Relaxed point defects in Cu4Al20TeS31 (P1)

Each is one defect in a periodic cell, named by the atoms that it adds and removes. Nearby atoms may have rearranged, and its site needn't be the most stable one. Unless it was free, the lattice is the bulk crystal's, which may come from another functional.

S in place of one Cu atom (Al20Cu3S32Te, charge +1), relaxed in r2SCAN+rVV10:
56
Lattice="0.0131 -0.0136 -10.3808 -0.0221 -10.4976 -0.0139 -10.5182 -0.0221 0.0133" pbc="T T T"
Cu -5.262 -10.497 -10.358
Al -2.667 -7.787 -10.338
Al -7.901 -2.62 -10.219
S -5.772 -4.922 -9.94
S -9.217 -9.21 -9.078
S -3.886 -9.191 -9.075
S -1.31 -1.296 -9.091
S -1.388 -6.491 -9.048
S -9.167 -3.996 -9.027
S -6.603 -1.292 -9.014
S -6.889 -6.701 -8.925
S -3.678 -3.864 -8.947
Al -5.286 -8.002 -7.873
Al -0.027 -7.747 -7.873
Al -10.475 -2.683 -7.861
Al -5.247 -2.645 -7.935
S -6.588 -9.272 -6.569
S -1.295 -9.191 -6.578
S -9.186 -6.574 -6.556
S -3.979 -6.586 -6.557
S -1.299 -3.994 -6.583
S -9.13 -1.337 -6.568
S -6.522 -3.989 -6.533
S -3.946 -1.343 -6.531
Al -5.298 -10.496 -5.263
Al -10.363 -10.387 -5.253
Al -10.465 -5.345 -5.267
Al -2.711 -2.76 -5.276
Cu -7.84 -7.898 -5.226
Al -2.623 -7.882 -5.243
Al -5.295 -5.347 -5.153
Al -7.841 -2.668 -5.232
S -3.977 -9.185 -3.923
S -9.224 -9.132 -3.856
S -1.301 -6.561 -3.936
S -9.129 -4.018 -3.906
S -3.973 -4.013 -3.88
S -6.574 -1.338 -3.871
S -6.484 -6.648 -3.848
Te -1.123 -1.486 -3.728
Al -7.914 -10.411 -2.598
Al -7.842 -5.442 -2.603
Al -2.624 -5.323 -2.48
Al -2.771 -10.454 -2.433
S -3.898 -6.768 -1.486
S -6.55 -9.18 -1.372
S -9.244 -6.621 -1.374
S -1.297 -3.944 -1.354
S -1.325 -9.138 -1.289
S -6.651 -3.92 -1.254
S -4.027 -1.371 -1.317
S -9.17 -1.313 -1.268
Al -7.924 -7.938 -0.155
Al -2.62 -2.633 -0.123
Al -0.021 -10.469 -0.019
Cu -10.503 -5.296 0.003

S in place of one Al atom (Al19Cu4S32Te, charge +1), loosely relaxed in r2SCAN+rVV10:
56
Lattice="0.0131 -0.0136 -10.3808 -0.0221 -10.4976 -0.0139 -10.5182 -0.0221 0.0133" pbc="T T T"
Cu 0.002 -5.309 -10.355
Al -0.018 -0.027 -10.363
Al -2.712 -7.732 -10.295
Al -7.857 -2.73 -10.311
Cu -5.37 -0.084 -10.35
S -6.699 -6.681 -9.198
S -9.264 -9.199 -9.085
S -4.157 -9.172 -9.106
S -1.438 -6.493 -8.996
S -9.146 -4.031 -9.032
S -3.908 -4.002 -9.021
S -6.681 -1.358 -8.986
S -1.337 -1.331 -9.048
S -5.412 -7.897 -8.064
Al -10.445 -2.711 -7.853
Al -5.286 -2.686 -7.907
Al -0.055 -7.749 -7.835
S -6.638 -9.261 -6.685
S -9.192 -6.565 -6.554
S -1.282 -3.988 -6.559
S -9.129 -1.335 -6.565
S -3.94 -1.347 -6.567
S -1.327 -9.152 -6.514
S -6.499 -4.036 -6.49
S -3.667 -6.359 -6.301
Al -10.385 -10.403 -5.262
Al -5.26 -10.444 -5.314
Cu -7.785 -7.96 -5.285
Al -2.714 -2.765 -5.265
Al -10.458 -5.336 -5.216
Al -7.831 -2.693 -5.241
Al -2.56 -7.787 -5.092
Al -5.198 -5.341 -5.065
S -6.561 -1.279 -3.953
S -3.996 -9.16 -3.892
S -9.2 -9.133 -3.903
S -6.531 -6.61 -3.854
S -9.141 -3.988 -3.903
S -3.984 -3.895 -3.772
S -1.191 -6.541 -3.743
Te -1.136 -1.472 -3.704
Al -7.928 -10.447 -2.623
Al -7.815 -5.343 -2.532
Al -2.613 -5.23 -2.459
Al -2.826 -10.483 -2.425
S -6.585 -9.2 -1.398
S -9.265 -6.597 -1.378
S -3.979 -6.632 -1.386
S -6.592 -3.915 -1.321
S -1.316 -3.905 -1.264
S -4.053 -1.373 -1.257
S -9.185 -1.317 -1.269
S -1.437 -9.157 -1.204
Al -7.989 -7.962 -0.206
Cu -5.313 -5.299 -0.007
Al -2.719 -2.696 -0.021

Te in place of one Cu atom (Al20Cu3S31Te2, charge +3), loosely relaxed in r2SCAN+rVV10:
56
Lattice="0.0131 -0.0136 -10.3808 -0.0221 -10.4976 -0.0139 -10.5182 -0.0221 0.0133" pbc="T T T"
Al -2.511 -7.673 -10.385
Al -2.691 -2.701 -10.324
Te -5.607 -10.179 -9.941
S -9.199 -9.189 -9.092
S -6.543 -6.651 -9.124
S -3.904 -4.051 -9.052
S -1.302 -1.306 -9.073
S -1.356 -6.442 -8.985
S -9.175 -4.073 -9.033
S -3.597 -9.032 -8.893
S -6.833 -1.663 -8.888
Al -10.454 -2.714 -7.861
Al -10.52 -7.775 -7.818
Al -5.225 -7.826 -7.77
Al -5.261 -2.855 -7.817
S -6.513 -9.28 -6.661
S -9.144 -6.565 -6.572
S -1.304 -4.017 -6.597
S -3.963 -1.407 -6.591
S -1.307 -9.171 -6.543
S -3.923 -6.497 -6.461
S -6.601 -4.099 -6.473
S -9.162 -1.345 -6.536
Cu -7.825 -7.953 -5.302
Al -10.451 -5.349 -5.27
Al -2.705 -2.793 -5.295
Al -5.261 -0.025 -5.286
Al -10.412 -10.413 -5.227
Al -2.603 -7.853 -5.187
Al -7.879 -2.7 -5.205
Al -5.335 -5.37 -5.055
S -4.022 -9.163 -3.923
S -9.221 -9.136 -3.89
S -1.297 -6.535 -3.883
S -9.201 -4 -3.896
S -4.014 -3.959 -3.856
S -6.55 -1.342 -3.904
S -6.563 -6.696 -3.827
Te -1.196 -1.49 -3.674
Al -7.96 -10.486 -2.693
Al -7.841 -5.348 -2.575
Al -2.658 -5.252 -2.509
Al -2.796 -10.373 -2.435
S -6.659 -8.993 -1.534
S -3.938 -6.69 -1.408
S -9.301 -6.574 -1.402
S -6.551 -3.939 -1.42
S -1.292 -9.112 -1.314
S -1.397 -3.869 -1.31
S -9.136 -1.317 -1.27
S -4.119 -1.204 -1.13
Al -7.994 -7.732 -0.058
Cu -5.251 -5.321 -0.089
Al -7.942 -2.9 -0.063
Al -10.522 -10.504 -0.011
Cu -0.044 -5.229 -0.049

Te in place of one Cu atom (Al20Cu3S31Te2, charge +1), loosely relaxed in r2SCAN+rVV10:
56
Lattice="0.0131 -0.0136 -10.3808 -0.0221 -10.4976 -0.0139 -10.5182 -0.0221 0.0133" pbc="T T T"
Cu -5.242 -10.495 -10.361
Al -0.023 -10.471 -10.389
Cu -10.491 -5.316 -10.355
Al -2.65 -7.812 -10.338
Al -7.884 -2.598 -10.275
Te -5.692 -4.898 -10.016
S -9.239 -9.216 -9.066
S -3.847 -9.227 -9.067
S -9.147 -3.978 -9.058
S -1.31 -1.305 -9.081
S -1.403 -6.492 -9.042
S -6.623 -1.246 -9.028
S -3.647 -3.827 -8.882
S -6.86 -6.849 -8.792
Al -0.042 -7.754 -7.867
Al -10.451 -2.684 -7.866
Al -5.309 -2.62 -7.921
Al -5.254 -8.103 -7.811
S -1.304 -9.202 -6.57
S -9.19 -6.582 -6.573
S -1.305 -3.994 -6.614
S -9.127 -1.323 -6.573
S -6.593 -9.32 -6.52
S -3.981 -6.62 -6.532
S -6.534 -3.981 -6.5
S -3.966 -1.352 -6.518
Al -10.482 -5.355 -5.307
Al -2.705 -2.766 -5.289
Al -10.36 -10.383 -5.247
Cu -7.845 -7.896 -5.223
Al -2.62 -7.902 -5.217
Al -7.872 -2.663 -5.217
Al -5.28 -0.026 -5.21
Al -5.304 -5.361 -5.141
S -9.202 -4.019 -3.95
S -3.983 -9.202 -3.902
S -9.238 -9.113 -3.85
S -1.277 -6.573 -3.945
S -3.952 -4.031 -3.89
S -6.606 -1.329 -3.862
S -6.522 -6.62 -3.832
Te -1.129 -1.488 -3.733
Al -7.935 -10.392 -2.587
Al -7.871 -5.356 -2.615
Al -2.6 -5.342 -2.501
Al -2.765 -10.46 -2.426
S -3.839 -6.848 -1.551
S -6.754 -3.641 -1.574
S -6.542 -9.182 -1.368
S -1.315 -9.139 -1.294
S -9.17 -6.584 -1.309
S -1.294 -3.968 -1.345
S -4.012 -1.387 -1.306
S -9.209 -1.273 -1.265
Al -7.891 -7.959 -0.105
Al -2.582 -2.626 -0.129

Te in place of one Cu atom (Al20Cu3S31Te2, charge +2, atomic moments summing to 0.7 μB), loosely relaxed in r2SCAN+rVV10:
56
Lattice="0.0131 -0.0136 -10.3808 -0.0221 -10.4976 -0.0139 -10.5182 -0.0221 0.0133" pbc="T T T"
Al -10.513 -10.502 -10.38
Al -2.554 -7.702 -10.372
Te -5.705 -10.149 -9.916
S -9.207 -9.169 -9.084
S -6.587 -6.574 -9.085
S -3.87 -4.018 -9.07
S -1.304 -1.315 -9.095
S -1.377 -6.46 -8.993
S -9.194 -4.081 -9.038
S -3.662 -9.03 -8.884
S -6.871 -1.656 -8.818
Al -10.468 -2.716 -7.876
Al -5.284 -7.834 -7.791
Al -0.015 -7.747 -7.836
Al -5.24 -2.832 -7.842
S -6.531 -9.26 -6.594
S -1.305 -9.179 -6.553
S -9.157 -6.563 -6.57
S -1.311 -4.023 -6.603
S -9.168 -1.351 -6.552
S -3.958 -1.395 -6.573
S -3.946 -6.522 -6.463
S -6.577 -4.077 -6.471
Al -5.279 -10.511 -5.277
Cu -7.833 -7.912 -5.263
Al -10.459 -5.348 -5.271
Al -2.697 -2.788 -5.29
Al -10.393 -10.408 -5.246
Al -2.614 -7.869 -5.199
Al -7.876 -2.689 -5.214
Al -5.323 -5.361 -5.062
S -3.979 -9.193 -3.908
S -9.237 -9.124 -3.886
S -1.304 -6.548 -3.897
S -9.184 -4.011 -3.91
S -3.995 -3.969 -3.857
S -6.57 -1.327 -3.897
S -6.548 -6.663 -3.811
Te -1.13 -1.508 -3.709
Al -7.96 -10.452 -2.678
Al -7.835 -5.337 -2.551
Al -2.643 -5.263 -2.501
Al -2.761 -10.463 -2.436
S -6.66 -8.956 -1.543
S -3.948 -6.676 -1.398
S -9.286 -6.584 -1.4
S -6.559 -3.916 -1.397
S -1.314 -9.126 -1.303
S -1.338 -3.918 -1.327
S -4.02 -1.375 -1.307
S -9.122 -1.295 -1.249
Cu -5.245 -5.296 -0.07
Al -7.96 -7.723 -0.048
Cu -0.036 -5.278 -0.037
Al -7.934 -2.878 -0.022
Al -2.689 -2.684 -0.044

Te in place of one Al atom (Al19Cu4S31Te2, charge +1), relaxed in r2SCAN+rVV10:
56
Lattice="0.0131 -0.0136 -10.3808 -0.0221 -10.4976 -0.0139 -10.5182 -0.0221 0.0133" pbc="T T T"
Cu -10.425 -5.397 -10.362
Al -7.821 -2.694 -10.347
Al -2.69 -2.617 -10.315
Cu -5.262 -0.047 -10.334
Al -2.543 -8.04 -10.044
S -9.165 -9.191 -9.073
S -6.615 -6.593 -9.052
S -9.138 -4.005 -9.11
S -1.249 -1.286 -9.066
S -1.322 -6.553 -8.966
S -3.924 -3.936 -8.989
S -6.7 -1.283 -9.045
S -3.905 -9.365 -8.92
Al -5.305 -8.001 -7.86
Al -10.385 -2.69 -7.879
Al -5.339 -2.589 -7.924
Al -10.449 -7.803 -7.769
S -6.693 -3.97 -6.662
S -1.254 -3.99 -6.673
S -3.964 -1.204 -6.699
S -3.973 -6.6 -6.576
S -9.12 -1.301 -6.564
S -6.625 -9.222 -6.534
S -1.256 -9.185 -6.52
S -9.138 -6.541 -6.492
Al -2.69 -2.649 -5.523
Al -5.303 -10.46 -5.288
Al -5.357 -5.263 -5.327
Al -10.348 -10.406 -5.193
Al -2.613 -7.84 -5.22
Al -10.5 -5.322 -5.234
Al -7.855 -2.65 -5.225
Cu -7.787 -7.838 -5.134
S -4.193 -3.661 -4.308
S -3.953 -9.186 -3.9
S -1.403 -6.466 -3.907
S -9.144 -4.003 -3.909
S -6.582 -1.282 -3.899
S -9.235 -9.09 -3.83
S -6.381 -6.528 -3.829
Te -1.154 -1.558 -3.748
Al -7.922 -10.394 -2.605
Al -7.787 -5.328 -2.557
Al -2.756 -10.497 -2.436
Te -3.329 -5.102 -2.114
S -9.186 -6.636 -1.409
S -6.559 -9.196 -1.349
S -1.324 -9.161 -1.254
S -6.556 -3.904 -1.344
S -4.009 -1.399 -1.288
S -9.173 -1.341 -1.318
S -1.384 -4.052 -1.135
S -4.094 -7.088 -0.99
Al -7.843 -7.856 -0.101
Al -10.459 -10.501 -0.013
Cu -5.217 -5.339 -0.048

Cu in place of one S atom (Al20Cu5S30Te, charge +1), loosely relaxed in r2SCAN+rVV10:
56
Lattice="0.0131 -0.0136 -10.3808 -0.0221 -10.4976 -0.0139 -10.5182 -0.0221 0.0133" pbc="T T T"
Al -0.012 -10.447 -10.378
Cu -5.227 -10.501 -10.301
Cu -0.021 -5.34 -10.292
Al -7.813 -2.744 -10.335
Al -2.626 -7.667 -10.191
S -9.352 -9.052 -9.064
S -3.787 -4.096 -9.089
S -1.305 -1.345 -9.087
S -3.82 -9.184 -9.034
S -6.614 -6.604 -9.042
S -9.132 -4.063 -9.043
S -6.55 -1.422 -9.033
Cu -1.99 -5.777 -8.562
Al -0.22 -7.492 -8.015
Al -5.315 -8.005 -7.906
Al -5.216 -2.766 -7.916
Al -10.424 -2.711 -7.902
S -1.296 -4.075 -6.654
S -6.579 -9.294 -6.586
S -1.297 -9.118 -6.615
S -9.214 -6.581 -6.618
S -9.129 -1.353 -6.591
S -3.931 -1.408 -6.564
S -3.956 -6.615 -6.539
S -6.539 -4.036 -6.523
Al -10.353 -10.351 -5.31
Cu -7.856 -7.898 -5.275
Al -10.429 -5.383 -5.255
Al -2.691 -2.791 -5.291
Al -5.284 -0.03 -5.272
Al -2.625 -7.928 -5.219
Al -7.848 -2.68 -5.223
Al -5.325 -5.383 -5.136
S -3.997 -9.209 -3.906
S -9.222 -9.137 -3.868
S -1.32 -6.573 -3.919
S -9.166 -4.022 -3.921
S -3.971 -4.025 -3.895
S -6.581 -1.329 -3.883
S -6.553 -6.644 -3.838
Te -1.115 -1.464 -3.751
Al -7.919 -10.408 -2.57
Al -7.83 -5.351 -2.506
Al -2.645 -5.313 -2.497
Al -2.769 -10.44 -2.395
S -3.947 -6.681 -1.359
S -6.572 -3.904 -1.376
S -6.575 -9.198 -1.295
S -9.249 -6.627 -1.326
S -1.297 -4.019 -1.285
S -4.005 -1.381 -1.291
S -1.359 -9.079 -1.235
S -9.171 -1.297 -1.222
Al -7.861 -7.848 -0.051
Cu -5.303 -5.325 -0.073
Al -2.648 -2.683 -0.088

Cu in place of one S atom (Al20Cu5S30Te, charge -1), loosely relaxed in r2SCAN+rVV10:
56
Lattice="0.0131 -0.0136 -10.3808 -0.0221 -10.4976 -0.0139 -10.5182 -0.0221 0.0133" pbc="T T T"
Cu -0.001 -5.323 -10.369
Cu -5.214 -10.468 -10.279
Al -7.818 -2.685 -10.328
Al -2.599 -7.797 -10.239
S -9.105 -9.244 -9.171
S -6.572 -6.644 -9.067
S -9.12 -4.017 -9.077
S -1.276 -1.338 -9.075
S -3.882 -3.95 -9.007
S -6.621 -1.304 -9.023
S -3.731 -9.211 -8.869
S -1.26 -6.622 -8.94
Al -10.408 -2.729 -7.862
Al -5.283 -2.638 -7.904
Al -5.265 -7.918 -7.79
Al -10.524 -8.124 -7.744
Cu -1.986 -9.337 -7.01
S -9.235 -6.676 -6.558
S -1.295 -4.026 -6.599
S -9.152 -1.35 -6.587
S -6.541 -9.26 -6.532
S -4.064 -6.478 -6.463
S -6.587 -3.946 -6.497
S -3.958 -1.347 -6.492
Al -0.022 -10.07 -5.705
Al -10.512 -5.438 -5.262
Al -2.683 -2.785 -5.272
Al -5.302 -10.466 -5.173
Al -2.773 -8.012 -5.245
Cu -7.824 -7.888 -5.191
Al -7.934 -2.647 -5.213
Al -5.373 -5.289 -5.107
S -9.319 -9.15 -3.979
S -1.4 -6.581 -3.909
S -9.221 -4.047 -3.934
S -6.639 -1.324 -3.87
Te -1.137 -1.286 -3.909
S -6.554 -6.57 -3.792
S -3.979 -3.97 -3.847
S -4.179 -9.14 -3.691
Al -8.004 -10.381 -2.652
Al -7.853 -5.299 -2.5
Al -2.635 -5.298 -2.47
Al -2.809 -10.452 -2.436
S -6.582 -9.226 -1.367
S -9.217 -6.623 -1.354
S -1.351 -9.154 -1.25
S -3.929 -6.65 -1.273
S -6.579 -3.876 -1.347
S -1.311 -3.928 -1.319
S -9.196 -1.348 -1.314
S -4.001 -1.358 -1.247
Al -7.815 -7.851 -0.11
Al -10.494 -10.515 -0.011
Cu -5.262 -5.239 -0.002
Al -2.679 -2.692 -0.039

Cu in place of one S atom (Al20Cu5S30Te, charge -3), loosely relaxed in r2SCAN+rVV10:
56
Lattice="0.0131 -0.0136 -10.3808 -0.0221 -10.4976 -0.0139 -10.5182 -0.0221 0.0133" pbc="T T T"
Cu -5.297 -10.436 -10.33
Al -2.681 -7.71 -10.227
Al -0.588 -9.937 -9.371
S -9.069 -9.039 -9.055
S -6.608 -6.612 -9.085
S -1.366 -6.275 -9.145
S -9.079 -4.025 -9.108
S -3.925 -3.979 -9.052
S -1.37 -1.558 -9.065
S -3.887 -9.178 -8.971
S -6.607 -1.309 -9.02
Al -0.21 -7.74 -7.921
Al -10.393 -2.78 -7.865
Al -5.266 -2.643 -7.918
Al -5.335 -7.927 -7.824
Cu -1.502 -9.465 -7.144
S -9.097 -1.461 -6.563
S -6.553 -9.271 -6.511
S -9.29 -6.643 -6.541
S -4.032 -6.548 -6.535
S -6.542 -3.993 -6.524
S -1.281 -4.013 -6.531
S -3.953 -1.368 -6.474
Al -0.078 -10.398 -5.545
Al -2.446 -8.037 -5.539
Al -5.278 -10.468 -5.17
Cu -7.905 -7.94 -5.197
Al -10.494 -5.402 -5.202
Al -5.329 -5.365 -5.179
Al -7.841 -2.692 -5.201
Al -2.654 -2.741 -5.206
S -9.311 -9.277 -3.979
S -3.91 -9.18 -3.887
S -6.56 -6.601 -3.866
S -1.366 -6.622 -3.927
S -9.155 -4.044 -3.906
S -4.002 -4.027 -3.899
S -6.584 -1.33 -3.866
Te -1.086 -1.489 -3.64
Al -8.041 -10.465 -2.561
Al -2.683 -5.371 -2.539
Al -7.789 -5.312 -2.515
Al -2.724 -10.432 -2.367
S -6.56 -9.189 -1.45
S -4.013 -6.676 -1.355
S -9.177 -6.639 -1.424
S -1.392 -3.99 -1.41
S -6.565 -3.876 -1.35
S -4.025 -1.332 -1.271
S -9.186 -1.271 -1.193
S -1.37 -9.137 -1.058
Al -7.807 -7.872 -0.134
Cu -10.418 -5.238 -0.135
Al -2.728 -2.75 -0.118
Cu -5.284 -5.269 -0.032
Al -7.866 -2.606 -0.01

Cu in place of one S atom (Al20Cu5S30Te, charge -2, atomic moments summing to 0.5 μB), relaxed in r2SCAN+rVV10:
56
Lattice="0.0131 -0.0136 -10.3808 -0.0221 -10.4976 -0.0139 -10.5182 -0.0221 0.0133" pbc="T T T"
Cu -5.24 -10.442 -10.289
Al -2.651 -7.713 -10.232
Al -0.51 -9.999 -9.493
S -9.002 -9.102 -9.089
S -6.568 -6.635 -9.084
S -1.315 -6.348 -9.096
S -9.07 -4.024 -9.098
S -3.912 -3.992 -9.035
S -1.384 -1.544 -9.013
S -6.607 -1.305 -9.021
S -3.775 -9.185 -8.888
Al -0.034 -7.805 -7.971
Al -10.403 -2.809 -7.859
Al -5.285 -2.66 -7.923
Al -5.307 -7.939 -7.801
Cu -1.655 -9.35 -7.292
S -9.166 -1.407 -6.584
S -6.543 -9.284 -6.512
S -9.246 -6.654 -6.541
S -4.023 -6.556 -6.498
S -6.573 -3.988 -6.517
S -1.297 -4.049 -6.54
S -3.98 -1.384 -6.477
Al -0.107 -10.252 -5.597
Al -2.551 -8.078 -5.438
Al -5.305 -10.501 -5.156
Cu -7.858 -7.93 -5.193
Al -10.498 -5.43 -5.22
Al -5.344 -5.349 -5.156
Al -2.679 -2.769 -5.235
Al -7.902 -2.671 -5.219
S -9.321 -9.232 -3.996
S -1.373 -6.641 -3.928
S -9.188 -4.05 -3.919
S -3.992 -4.023 -3.88
S -6.644 -1.335 -3.864
S -3.979 -9.183 -3.838
S -6.55 -6.595 -3.834
Te -1.098 -1.42 -3.75
Al -8.074 -10.457 -2.556
Al -2.664 -5.362 -2.524
Al -7.804 -5.296 -2.516
Al -2.739 -10.447 -2.37
S -6.542 -9.224 -1.441
S -9.171 -6.64 -1.41
S -1.357 -3.958 -1.412
S -6.58 -3.856 -1.352
S -3.992 -6.663 -1.324
S -4.01 -1.345 -1.253
S -9.239 -1.241 -1.166
S -1.364 -9.134 -1.095
Al -7.761 -7.863 -0.158
Cu -10.439 -5.241 -0.112
Al -2.717 -2.757 -0.094
Cu -5.289 -5.242 -0.034
Al -7.883 -2.589 -0.012

Cu in place of one S atom (Al20Cu5S30Te, charge -4, atomic moments summing to 0.4 μB), loosely relaxed in r2SCAN+rVV10:
56
Lattice="0.0131 -0.0136 -10.3808 -0.0221 -10.4976 -0.0139 -10.5182 -0.0221 0.0133" pbc="T T T"
Cu -5.348 -10.478 -10.379
Al -2.666 -7.725 -10.21
Al -0.68 -9.906 -9.294
S -3.997 -9.162 -9.072
S -6.64 -6.607 -9.094
S -1.313 -6.327 -9.128
S -9.076 -4.012 -9.119
S -1.356 -1.603 -9.107
S -9.107 -9.055 -9.038
S -3.93 -4.005 -9.045
S -6.619 -1.329 -9.017
Al -10.395 -2.778 -7.866
Al -5.271 -2.661 -7.917
Al -5.348 -7.916 -7.839
Al -0.181 -7.745 -7.751
Cu -1.502 -9.479 -7.105
S -9.167 -6.508 -6.562
S -4.035 -6.537 -6.553
S -9.112 -1.453 -6.551
S -6.545 -9.258 -6.5
S -6.553 -3.991 -6.52
S -1.27 -4.017 -6.525
S -3.959 -1.39 -6.496
Al -0.051 -10.301 -5.555
Al -2.45 -8.079 -5.593
Al -5.243 -10.457 -5.18
Cu -7.901 -7.895 -5.203
Al -10.468 -5.408 -5.202
Al -5.318 -5.355 -5.191
Al -7.854 -2.687 -5.199
Al -2.641 -2.727 -5.218
S -9.273 -9.25 -3.959
S -1.365 -6.636 -3.961
S -6.531 -6.584 -3.852
S -9.158 -4.029 -3.882
S -3.974 -4.031 -3.91
S -6.581 -1.321 -3.888
S -3.959 -9.189 -3.821
Te -1.091 -1.451 -3.654
Al -8.024 -10.468 -2.566
Al -2.654 -5.387 -2.555
Al -7.785 -5.309 -2.514
Al -2.757 -10.442 -2.347
S -6.583 -9.173 -1.449
S -9.181 -6.632 -1.431
S -1.377 -4 -1.423
S -6.551 -3.882 -1.351
S -3.985 -6.666 -1.347
S -4.032 -1.381 -1.27
S -9.171 -1.291 -1.227
S -1.382 -9.164 -1.054
Al -7.854 -7.892 -0.114
Cu -10.421 -5.241 -0.126
Al -2.723 -2.788 -0.117
Cu -5.287 -5.287 -0.031
Al -7.864 -2.607 -0.026

Cu in place of one Te atom (Al20Cu5S31, charge +1), loosely relaxed in r2SCAN+rVV10:
56
Lattice="0.0131 -0.0136 -10.3808 -0.0221 -10.4976 -0.0139 -10.5182 -0.0221 0.0133" pbc="T T T"
Al -2.721 -7.837 -10.346
Al -7.85 -2.709 -10.307
S -9.206 -9.207 -9.087
S -3.896 -9.23 -9.064
S -6.63 -6.593 -9.052
S -1.385 -6.553 -9.086
S -9.214 -3.965 -9.054
S -3.856 -3.955 -9.068
S -1.345 -1.28 -9.106
S -6.602 -1.316 -9.046
Al -5.32 -7.978 -7.894
Al -10.506 -2.656 -7.861
Al -5.199 -2.621 -7.909
Al -0.045 -7.818 -7.842
S -9.226 -6.561 -6.573
S -6.574 -9.256 -6.521
S -1.325 -9.259 -6.47
S -3.99 -6.602 -6.5
S -6.554 -3.933 -6.54
S -1.357 -3.886 -6.503
S -9.253 -1.294 -6.492
S -3.866 -1.339 -6.425
Al -10.514 -5.318 -5.293
Al -5.286 -10.487 -5.237
Cu -7.917 -7.917 -5.195
Al -2.641 -7.892 -5.208
Al -5.32 -5.297 -5.165
Al -7.879 -2.618 -5.235
Al -2.539 -2.599 -5.013
Al -0.024 -0.081 -5.013
S -3.849 -9.305 -3.868
S -9.331 -9.178 -3.855
S -6.631 -6.515 -3.88
S -1.329 -6.53 -3.91
S -3.978 -3.95 -3.858
S -9.298 -3.883 -3.913
S -6.613 -1.298 -3.875
Cu -0.74 -2.033 -3.183
Al -7.96 -10.388 -2.6
Al -7.873 -5.261 -2.495
Al -2.664 -5.259 -2.517
Al -2.522 -0.181 -2.543
S -1.301 -3.773 -1.481
S -6.606 -9.176 -1.364
S -1.342 -9.173 -1.35
S -9.252 -6.584 -1.37
S -3.973 -6.602 -1.374
S -6.608 -3.84 -1.355
S -3.98 -1.356 -1.393
S -9.317 -1.34 -1.382
Al -7.864 -7.815 -0.088
Cu -0.046 -5.218 -0.064
Al -2.717 -2.627 -0.071
Cu -5.267 -10.503 -0.029
Al -0.034 -10.439 -0.023
Cu -5.298 -5.242 -0.03

Cu in place of one Te atom (Al20Cu5S31, charge -1), relaxed in r2SCAN+rVV10:
56
Lattice="0.0131 -0.0136 -10.3808 -0.0221 -10.4976 -0.0139 -10.5182 -0.0221 0.0133" pbc="T T T"
Al -10.491 -10.449 -10.36
Al -2.67 -7.775 -10.278
Al -7.804 -2.668 -10.315
S -3.877 -9.195 -9.051
S -9.157 -3.935 -9.064
S -3.872 -3.889 -9.124
S -1.297 -1.28 -9.101
S -9.176 -9.189 -9.016
S -6.618 -6.589 -9.035
S -1.334 -6.515 -9.012
S -6.576 -1.292 -9.04
Al -5.322 -7.993 -7.877
Al -5.206 -2.602 -7.899
Al -0.045 -7.842 -7.758
Al -10.482 -2.683 -7.835
S -1.346 -4.106 -6.744
S -6.528 -9.301 -6.505
S -9.191 -6.617 -6.515
S -4.026 -6.59 -6.52
S -6.585 -3.923 -6.544
S -3.865 -1.405 -6.463
S -1.343 -9.255 -6.389
S -9.404 -1.321 -6.341
Al -10.502 -5.301 -5.317
Cu -7.912 -8.016 -5.179
Al -2.673 -7.867 -5.201
Al -5.382 -5.333 -5.165
Al -2.435 -2.787 -5.17
Al -7.9 -2.597 -5.217
Al -5.186 -0.027 -5.208
Al -0.316 -0.187 -4.697
S -9.319 -9.265 -3.862
S -3.867 -9.247 -3.851
S -6.62 -6.592 -3.865
S -1.342 -6.491 -3.922
S -9.221 -3.957 -3.926
S -4.04 -3.997 -3.947
S -6.581 -1.302 -3.865
Cu -1.175 -2.033 -3.349
Al -7.926 -10.38 -2.578
Al -2.685 -5.184 -2.559
Al -2.282 -0.02 -2.567
Al -7.849 -5.287 -2.519
S -1.32 -3.702 -1.52
S -6.591 -3.854 -1.364
S -3.863 -1.195 -1.434
S -6.589 -9.134 -1.336
S -9.24 -6.559 -1.339
S -3.913 -6.562 -1.342
S -9.182 -1.294 -1.268
S -1.262 -9.012 -1.208
Al -7.874 -7.809 -0.056
Al -2.709 -2.543 -0.113
Cu -5.246 -10.472 -0.029
Cu -5.3 -5.244 -0.029
Cu -0.016 -5.179 -0.038

Cu in place of one Te atom (Al20Cu5S31, charge -3), loosely relaxed in r2SCAN+rVV10:
56
Lattice="0.0131 -0.0136 -10.3808 -0.0221 -10.4976 -0.0139 -10.5182 -0.0221 0.0133" pbc="T T T"
Al -0.034 -10.449 -10.375
Al -2.648 -7.822 -10.311
Al -7.796 -2.689 -10.294
S -3.864 -9.217 -9.062
S -9.187 -3.964 -9.102
S -3.826 -3.93 -9.14
S -6.504 -1.369 -9.05
S -1.337 -1.325 -9.128
S -9.217 -9.2 -9.045
S -6.593 -6.613 -9.034
S -1.339 -6.532 -9.048
Al -5.292 -8.004 -7.876
Al -0.064 -7.849 -7.789
Al -5.225 -2.754 -7.838
Al -10.452 -2.662 -7.841
S -1.321 -4.05 -6.684
S -6.559 -9.303 -6.564
S -9.195 -6.623 -6.588
S -6.54 -4.015 -6.577
S -9.28 -1.195 -6.646
S -3.983 -6.624 -6.547
S -1.325 -9.248 -6.402
S -3.925 -1.437 -6.426
Al -0.013 -5.36 -5.359
Cu -7.787 -7.882 -5.236
Al -2.74 -7.944 -5.21
Al -5.357 -5.283 -5.247
Al -5.353 -0.128 -5.221
Al -2.425 -2.685 -5.041
Al -0.118 -10.423 -4.698
Al -9.063 -2.051 -4.562
S -1.388 -6.573 -3.953
S -9.173 -4.253 -3.952
S -3.987 -9.311 -3.899
S -6.436 -6.63 -3.853
S -3.996 -4.02 -3.943
S -6.851 -1.306 -3.882
S -9.21 -8.959 -3.809
Cu -0.845 -1.787 -3.601
Al -2.341 -0.143 -2.76
Al -7.952 -10.3 -2.569
Al -2.659 -5.216 -2.568
Al -7.749 -5.381 -2.538
S -1.289 -3.767 -1.519
S -3.877 -1.246 -1.462
S -6.59 -3.876 -1.364
S -6.565 -9.158 -1.279
S -1.328 -9.103 -1.26
S -9.174 -6.587 -1.315
S -3.896 -6.59 -1.346
S -9.163 -1.253 -1.211
Al -2.705 -2.598 -0.163
Cu -0.043 -5.199 -0.091
Al -7.854 -7.839 -0.026
Cu -5.276 -5.254 -0.033
Cu -5.177 -0.042 -0.017
